Relaxed structures: R-3m Ge4As2Te7(0001) on Ibam Ba2ZnAs2(110)

10 cells of Ge4As2Te7(0001) on 3 of Ba2ZnAs2(110), with [2-1-10] along [1-11]; the film is strained by +4.5% and −4.6% in the plane and +0.6% along its normal. The learned potential PET-MAD placed the film on the substrate, for up to three pairs of terminations. DFT then relaxed up to 6 Å on each side of the interface, with the rest of the substrate held and the rest of the film rigid, and the same atoms of each slab alone.

The interface (68 As, 48 Ba, 40 Ge, 70 Te and 24 Zn atoms), relaxed in r2SCAN+rVV10:
250
Lattice="3.2715 7.5479 0 -16.3574 7.5479 0 0 0 60.48" pbc="T T F"
Ba -0.005 1.226 6.838
Ba -9.819 8.774 6.838
Ba -3.276 8.774 6.838
As -13.087 8.777 7.508
As -6.545 8.777 7.508
As -0.002 8.777 7.508
Ba -3.274 4.401 8.378
Ba -13.088 11.948 8.378
Ba -6.545 11.948 8.378
As -6.547 3.68 8.813
As -0.004 3.68 8.813
As -9.818 11.228 8.813
Zn -1.694 1.82 9.433
Zn -14.669 9.367 9.428
Zn -11.508 9.368 9.433
Zn -8.126 9.367 9.428
Zn -4.965 9.368 9.433
Zn -1.583 9.367 9.428
As -9.815 7.455 9.893
As -3.272 7.455 9.893
As -13.087 15.003 9.893
Ba -13.088 6.683 10.264
Ba -6.545 6.683 10.264
Ba -0.003 6.683 10.264
As -3.274 2.52 11.28
As -13.088 10.068 11.28
As -6.545 10.068 11.28
Ba 0 2.568 12.079
Ba -9.814 10.116 12.079
Ba -3.271 10.116 12.079
Ba -9.814 5.565 12.767
Ba -3.272 5.565 12.767
Ba -13.086 13.113 12.767
As -6.543 5.617 13.593
As 0 5.617 13.593
As -9.814 13.165 13.593
Ba -13.086 8.892 14.47
Ba -6.543 8.892 14.47
Ba 0 8.892 14.47
As 0 0.643 14.911
As -9.814 8.191 14.911
As -3.272 8.191 14.911
Zn -11.45 6.272 15.485
Zn -8.179 6.272 15.485
Zn -4.907 6.273 15.485
Zn -1.636 6.272 15.485
Zn 1.636 6.273 15.485
Zn -11.45 13.82 15.485
As -3.271 4.354 16.059
As -13.086 11.902 16.059
As -6.543 11.902 16.059
Ba -6.543 3.653 16.5
Ba 0 3.653 16.5
Ba -9.814 11.201 16.5
As -13.086 6.928 17.377
As -6.543 6.928 17.377
As 0 6.928 17.377
Ba -9.814 6.98 18.203
Ba -3.271 6.98 18.203
Ba -13.086 14.528 18.203
Ba -3.271 2.429 18.891
Ba -13.086 9.977 18.891
Ba -6.543 9.977 18.891
As 0 2.481 19.718
As -9.814 10.029 19.718
As -3.272 10.029 19.718
Ba -6.543 5.755 20.595
Ba 0 5.755 20.595
Ba -9.814 13.303 20.595
As -9.814 5.054 21.035
As -3.272 5.054 21.035
As -13.086 12.602 21.035
Zn -4.907 3.136 21.61
Zn -1.636 3.136 21.61
Zn -14.722 10.684 21.61
Zn -11.45 10.684 21.61
Zn -8.179 10.684 21.61
Zn -4.907 10.684 21.61
As -13.086 8.766 22.184
As -6.543 8.766 22.184
As 0 8.766 22.184
Ba 0 0.517 22.624
Ba -9.814 8.065 22.624
Ba -3.272 8.065 22.624
As -6.543 3.791 23.501
As 0 3.792 23.501
As -9.814 11.339 23.501
Ba -3.271 3.844 24.328
Ba -13.086 11.392 24.328
Ba -6.543 11.392 24.328
Ba -13.086 6.84 25.016
Ba -6.543 6.84 25.016
Ba 0 6.841 25.016
As -3.28 6.866 25.8
As -13.034 14.442 25.753
As -9.806 6.922 25.853
Ba -9.822 10.275 26.722
Ba 0.022 2.633 26.821
Ba -3.23 10.164 26.872
As -13.036 9.529 27.148
As -3.254 1.885 27.202
As -6.534 9.482 27.201
Zn -4.86 7.446 27.709
Zn -1.657 7.436 27.685
Zn 1.746 7.415 27.66
Zn -14.752 7.455 27.683
Zn -11.466 7.532 27.673
Zn -8.142 7.531 27.681
As 0.042 5.587 28.198
As -6.577 5.641 28.254
As -9.757 13.255 28.346
Ba -9.799 4.872 28.834
Ba -3.225 4.868 29.044
Ba -12.971 12.515 29.304
As 0.031 0.649 29.516
As -3.257 8.107 29.55
As -9.779 8.446 29.474
Ba -13.139 8.521 30.248
Ba 0.05 7.98 30.295
Ba -6.497 8.082 30.42
Te -9.707 7.013 31.642
Te -11.505 10.905 32.398
Te -1.796 5.925 32.677
Te -7.49 10.972 32.663
Te 0.524 2.659 32.819
Te 2.202 6.364 32.779
Te -6.395 5.175 32.876
Te -4.34 8.946 32.918
Te -3.708 2.196 33.147
Te -13.357 7.055 33.234
As -8.811 8.705 33.554
As -12.128 12.764 34.108
As 0.246 5.01 34.174
As -5.404 10.938 34.347
As -6.9 7.346 34.511
As -2.432 8.016 34.485
As -4.471 4.401 34.605
As -13.961 9.403 34.571
As -1.697 1.382 34.71
As -11.334 6.567 34.834
Te -5.973 2.897 36.313
Te -1.695 3.656 36.322
Te -11.181 8.912 36.32
Te -8.492 5.979 36.362
Te -4.221 6.737 36.393
Te -0.01 7.401 36.367
Te -15.477 8.092 36.388
Te -6.88 9.726 36.378
Te -13.816 11.879 36.403
Te -9.547 12.593 36.406
Ge -3.861 2.16 38.077
Ge 0.392 2.915 38.077
Ge -6.478 5.179 38.077
Ge -2.225 5.934 38.077
Ge 2.028 6.689 38.077
Ge -13.348 7.444 38.077
Ge -9.095 8.198 38.077
Ge -4.842 8.953 38.077
Ge -11.712 11.218 38.077
Ge -7.459 11.972 38.077
Te -1.296 1.492 39.826
Te -3.914 4.511 39.826
Te 0.339 5.266 39.826
Te -10.784 6.775 39.826
Te -6.531 7.53 39.826
Te -2.278 8.285 39.826
Te -13.401 9.794 39.826
Te -9.148 10.549 39.826
Te -4.895 11.304 39.826
Te -11.765 13.568 39.826
Ge -6.153 2.932 41.573
Ge -1.9 3.687 41.573
Ge -8.77 5.951 41.573
Ge -4.517 6.706 41.573
Ge -0.264 7.461 41.573
Ge -15.64 8.216 41.573
Ge -11.387 8.97 41.573
Ge -7.134 9.725 41.573
Ge -14.004 11.989 41.573
Ge -9.751 12.744 41.573
Te -3.601 2.265 43.308
Te 0.652 3.02 43.308
Te -6.218 5.284 43.308
Te -1.965 6.039 43.308
Te 2.288 6.794 43.308
Te -13.088 7.548 43.308
Te -8.835 8.303 43.308
Te -4.582 9.058 43.308
Te -11.452 11.322 43.308
Te -7.199 12.077 43.308
Ge -1.587 1.42 45.117
Ge -4.204 4.439 45.117
Ge 0.049 5.194 45.117
Ge -11.074 6.703 45.117
Ge -6.821 7.458 45.117
Ge -2.568 8.213 45.117
Ge -13.691 9.723 45.117
Ge -9.439 10.477 45.117
Ge -5.186 11.232 45.117
Ge -12.056 13.496 45.117
Te -5.883 3.032 46.812
Te -1.63 3.787 46.812
Te -8.5 6.051 46.812
Te -4.247 6.806 46.812
Te 0.005 7.561 46.812
Te -15.37 8.316 46.812
Te -11.118 9.07 46.812
Te -6.865 9.825 46.812
Te -13.735 12.089 46.812
Te -9.482 12.844 46.812
Ge -3.865 2.175 48.679
Ge 0.388 2.93 48.679
Ge -6.482 5.194 48.679
Ge -2.229 5.949 48.679
Ge 2.023 6.704 48.679
Ge -13.352 7.458 48.679
Ge -9.1 8.213 48.679
Ge -4.847 8.968 48.679
Ge -11.717 11.232 48.679
Ge -7.464 11.987 48.679
Te -1.372 1.597 50.333
Te -8.242 3.861 50.333
Te -3.989 4.616 50.333
Te 0.264 5.371 50.333
Te -10.859 6.88 50.333
Te -6.606 7.635 50.333
Te -2.353 8.39 50.333
Te -13.476 9.899 50.333
Te -9.223 10.654 50.333
Te -11.841 13.674 50.333
As -6.177 3.126 52.208
As -1.924 3.881 52.208
As -8.794 6.146 52.208
As -4.541 6.9 52.208
As -0.288 7.655 52.208
As -15.664 8.41 52.208
As -11.411 9.165 52.208
As -7.158 9.919 52.208
As -14.028 12.184 52.208
As -9.776 12.939 52.208
Te -3.653 2.487 53.739
Te 0.6 3.242 53.739
Te -6.27 5.507 53.739
Te -2.017 6.261 53.739
Te 2.236 7.016 53.739
Te -13.14 7.771 53.739
Te -8.887 8.526 53.739
Te -4.634 9.281 53.739
Te -11.504 11.545 53.739
Te -7.252 12.3 53.739

The strained slab of R-3m Ge4As2Te7(0001) alone (20 As, 40 Ge and 70 Te atoms), relaxed in r2SCAN+rVV10:
130
Lattice="3.2715 7.5479 0 -16.3574 7.5479 0 0 0 34.56" pbc="T T F"
Te -3.605 1.938 6.873
Te 0.646 2.694 6.871
Te -6.223 4.958 6.872
Te -1.972 5.714 6.871
Te 2.282 6.468 6.875
Te -13.093 7.223 6.871
Te -8.84 7.977 6.874
Te -4.589 8.732 6.872
Te -11.457 10.997 6.874
Te -7.205 11.751 6.871
As -1.597 1.117 8.42
As -4.214 4.135 8.419
As 0.037 4.89 8.418
As -11.085 6.399 8.418
As -6.831 7.154 8.419
As -2.579 7.91 8.418
As -13.702 9.419 8.418
As -9.448 10.175 8.42
As -5.196 10.929 8.418
As -12.065 13.194 8.419
Te -5.835 2.842 10.31
Te -1.582 3.597 10.31
Te -8.452 5.861 10.31
Te -4.2 6.616 10.31
Te 0.053 7.371 10.31
Te -15.323 8.126 10.31
Te -11.069 8.88 10.31
Te -6.816 9.635 10.31
Te -13.687 11.9 10.309
Te -9.434 12.655 10.311
Ge -3.765 2.12 12.017
Ge 0.488 2.875 12.017
Ge -6.382 5.139 12.017
Ge -2.129 5.894 12.017
Ge 2.124 6.649 12.017
Ge -13.252 7.404 12.017
Ge -8.999 8.159 12.017
Ge -4.746 8.914 12.017
Ge -11.616 11.178 12.017
Ge -7.363 11.933 12.017
Te -1.201 1.452 13.765
Te -3.818 4.471 13.765
Te 0.435 5.226 13.765
Te -10.688 6.735 13.765
Te -6.435 7.49 13.765
Te -2.182 8.245 13.765
Te -13.305 9.754 13.765
Te -9.052 10.509 13.765
Te -4.799 11.264 13.765
Te -11.669 13.529 13.765
Ge -6.057 2.892 15.512
Ge -1.804 3.647 15.512
Ge -8.674 5.911 15.512
Ge -4.421 6.666 15.512
Ge -0.168 7.421 15.512
Ge -15.544 8.176 15.512
Ge -11.291 8.931 15.512
Ge -7.038 9.685 15.512
Ge -13.908 11.95 15.512
Ge -9.655 12.704 15.512
Te -3.505 2.225 17.247
Te 0.748 2.98 17.247
Te -6.122 5.244 17.247
Te -1.869 5.999 17.247
Te 2.384 6.754 17.247
Te -12.992 7.509 17.247
Te -8.739 8.263 17.247
Te -4.486 9.018 17.247
Te -11.357 11.283 17.247
Te -7.104 12.037 17.247
Ge -1.491 1.38 19.057
Ge -4.108 4.399 19.057
Ge 0.144 5.154 19.057
Ge -10.978 6.664 19.057
Ge -6.726 7.418 19.057
Ge -2.473 8.173 19.057
Ge -13.596 9.683 19.057
Ge -9.343 10.438 19.057
Ge -5.09 11.192 19.057
Ge -11.96 13.457 19.057
Te -5.787 2.992 20.752
Te -1.535 3.747 20.752
Te -8.405 6.011 20.752
Te -4.152 6.766 20.752
Te 0.101 7.521 20.752
Te -15.275 8.276 20.752
Te -11.022 9.031 20.752
Te -6.769 9.786 20.752
Te -13.639 12.05 20.752
Te -9.386 12.805 20.752
Ge -3.769 2.135 22.618
Ge 0.484 2.89 22.618
Ge -6.386 5.154 22.618
Ge -2.134 5.909 22.618
Ge 2.119 6.664 22.618
Ge -13.257 7.419 22.618
Ge -9.004 8.174 22.618
Ge -4.751 8.928 22.618
Ge -11.621 11.193 22.618
Ge -7.368 11.948 22.618
Te -1.276 1.557 24.272
Te -8.146 3.821 24.272
Te -3.893 4.576 24.272
Te 0.36 5.331 24.272
Te -10.763 6.841 24.272
Te -6.51 7.595 24.272
Te -2.257 8.35 24.272
Te -13.38 9.86 24.272
Te -9.127 10.615 24.272
Te -11.745 13.634 24.272
As -6.081 3.087 26.147
As -1.828 3.841 26.147
As -8.698 6.106 26.147
As -4.445 6.861 26.147
As -0.193 7.615 26.147
As -15.568 8.37 26.147
As -11.316 9.125 26.147
As -7.063 9.88 26.147
As -13.933 12.144 26.147
As -9.68 12.899 26.147
Te -3.557 2.448 27.678
Te 0.696 3.203 27.678
Te -6.174 5.467 27.678
Te -1.921 6.222 27.678
Te 2.331 6.977 27.678
Te -13.044 7.731 27.678
Te -8.792 8.486 27.678
Te -4.539 9.241 27.678
Te -11.409 11.505 27.678
Te -7.156 12.26 27.678
